Relaxed structures: Fm-3m Fe3Si(110) on P63/m Si3N4(10-10)

2 cells of Fe3Si(110) on 2 of Si3N4(10-10), with [001] along [0001]; the film is strained by +3.5% and −4.2% in the plane and +0.4% along its normal. The learned potential PET-MAD placed the film on the substrate, for up to three pairs of terminations. DFT then relaxed up to 6 Å on each side of the interface, with the rest of the substrate held and the rest of the film rigid, and the same atoms of each slab alone.

The interface (36 Fe, 48 N and 48 Si atoms), relaxed in r2SCAN+rVV10:
132
Lattice="5.8054 0 0 0 7.5971 0 0 0 43.2" pbc="T T F"
N 2.179 3.792 6.752
N 5.082 3.792 6.752
N 2.175 6.566 6.87
N 5.078 6.566 6.87
Si 0.724 7.366 6.932
Si 3.627 7.366 6.932
N 0.725 1.39 7.054
N 3.628 1.39 7.054
Si 2.177 2.332 7.458
Si 5.08 2.332 7.458
Si 2.178 5.009 7.826
Si 5.08 5.009 7.826
N 0.726 5.274 8.781
N 3.629 5.274 8.781
N 2.177 2.349 9.215
N 5.08 2.349 9.215
Si 0.726 2.409 10.157
Si 3.629 2.409 10.157
Si 0.724 5.399 10.518
Si 3.627 5.399 10.518
N 2.175 6.233 10.96
N 5.078 6.233 10.96
N 0.725 1.015 11.176
N 3.628 1.015 11.176
N 0.725 3.803 11.182
N 3.628 3.803 11.182
Si 2.177 0.215 11.669
Si 5.08 0.215 11.669
Si 0.726 3.583 12.904
Si 3.628 3.583 12.904
N 2.177 0 13.383
N 5.08 0 13.383
N 2.177 2.776 13.404
N 5.08 2.776 13.404
N 0.726 5.169 13.605
N 3.628 5.169 13.605
Si 2.177 6.005 14.054
Si 5.08 6.005 14.054
Si 2.177 1.377 14.427
Si 5.08 1.377 14.427
N 0.726 1.406 15.375
N 3.628 1.406 15.375
N 2.177 6.191 15.777
N 5.08 6.191 15.777
Si 0.726 6.22 16.726
Si 3.628 6.22 16.726
Si 0.726 1.592 17.098
Si 3.628 1.592 17.098
N 2.177 2.428 17.548
N 5.08 2.428 17.548
N 0.726 4.821 17.749
N 3.628 4.821 17.749
N 0.726 0 17.769
N 3.628 0 17.769
Si 2.177 4.014 18.248
Si 5.08 4.014 18.248
Si 0.726 7.382 19.484
Si 3.628 7.382 19.484
N 2.177 3.779 19.952
N 5.08 3.783 19.957
N 2.177 6.569 19.963
N 5.08 6.57 19.967
N 0.726 1.356 20.229
N 3.628 1.356 20.229
Si 2.177 2.204 20.672
Si 5.08 2.205 20.672
Si 2.177 5.164 20.974
Si 5.08 5.17 20.984
N 0.733 5.192 21.917
N 3.621 5.192 21.917
N 2.177 2.451 22.395
N 5.08 2.452 22.396
Si 0.726 2.529 23.363
Si 3.628 2.529 23.363
Si 0.724 5.38 23.635
Si 3.63 5.38 23.635
N 5.08 6.271 23.947
N 2.177 6.231 24.081
N 0.729 1.034 24.283
N 3.626 1.034 24.284
N 0.722 3.867 24.42
N 3.632 3.867 24.42
Si 5.08 0.187 24.735
Si 2.177 0.206 24.799
Fe 3.715 4.15 26.319
Fe 0.639 4.151 26.319
Fe 0.684 0.484 26.687
Fe 3.669 0.486 26.686
Fe 2.178 6.117 26.655
Fe 2.176 2.368 26.846
Si 5.078 6.15 26.857
Si 5.08 2.324 26.995
Fe 5.079 4.247 28.613
Si 2.177 4.254 28.563
Si 2.177 0.421 28.663
Fe 5.079 0.424 28.73
Fe 0.767 2.351 28.741
Fe 3.586 2.351 28.741
Fe 0.761 6.117 28.666
Fe 3.592 6.117 28.667
Fe 0.712 4.245 30.614
Fe 3.642 4.245 30.615
Si 5.079 6.143 30.622
Fe 0.723 0.443 30.677
Fe 3.631 0.443 30.677
Fe 2.177 2.349 30.698
Si 5.079 2.343 30.672
Fe 2.177 6.14 30.656
Si 2.177 0.462 32.636
Fe 5.08 0.462 32.636
Fe 0.725 2.362 32.636
Fe 3.628 2.362 32.636
Si 2.177 4.261 32.636
Fe 5.08 4.261 32.636
Fe 0.725 6.16 32.636
Fe 3.628 6.16 32.636
Fe 0.725 0.462 34.626
Fe 3.628 0.462 34.626
Fe 2.177 2.362 34.626
Si 5.08 2.362 34.626
Fe 0.725 4.261 34.626
Fe 3.628 4.261 34.626
Fe 2.177 6.16 34.626
Si 5.08 6.16 34.626
Si 2.177 0.462 36.617
Fe 5.08 0.462 36.617
Fe 0.725 2.362 36.617
Fe 3.628 2.362 36.617
Si 2.177 4.261 36.617
Fe 5.08 4.261 36.617
Fe 0.725 6.16 36.617
Fe 3.628 6.16 36.617

The strained slab of Fm-3m Fe3Si(110) alone (36 Fe and 12 Si atoms), relaxed in r2SCAN+rVV10:
48
Lattice="5.8054 0 0 0 7.5971 0 0 0 23.04" pbc="T T F"
Fe 0.694 0.623 6.473
Fe 3.66 0.623 6.473
Fe 0.694 4.421 6.473
Fe 3.661 4.421 6.473
Fe 2.177 2.522 6.648
Si 5.08 2.522 6.612
Fe 2.177 6.321 6.648
Si 5.08 6.321 6.612
Si 2.177 0.623 8.526
Fe 5.08 0.624 8.545
Fe 0.737 2.523 8.548
Fe 3.618 2.523 8.548
Si 2.177 4.422 8.526
Fe 5.08 4.422 8.545
Fe 0.737 6.321 8.548
Fe 3.618 6.321 8.548
Fe 0.721 0.624 10.535
Fe 3.634 0.624 10.535
Fe 2.177 2.523 10.532
Si 5.08 2.523 10.507
Fe 0.721 4.423 10.535
Fe 3.634 4.423 10.535
Fe 2.177 6.322 10.532
Si 5.08 6.322 10.507
Si 2.177 0.625 12.515
Fe 5.08 0.625 12.515
Fe 0.726 2.524 12.515
Fe 3.628 2.524 12.515
Si 2.177 4.423 12.515
Fe 5.08 4.423 12.515
Fe 0.726 6.323 12.515
Fe 3.628 6.323 12.515
Fe 0.726 0.625 14.506
Fe 3.628 0.625 14.506
Fe 2.177 2.524 14.506
Si 5.08 2.524 14.506
Fe 0.726 4.423 14.506
Fe 3.628 4.423 14.506
Fe 2.177 6.323 14.506
Si 5.08 6.323 14.506
Si 2.177 0.625 16.497
Fe 5.08 0.625 16.497
Fe 0.726 2.524 16.497
Fe 3.628 2.524 16.497
Si 2.177 4.423 16.497
Fe 5.08 4.423 16.497
Fe 0.726 6.323 16.497
Fe 3.628 6.323 16.497
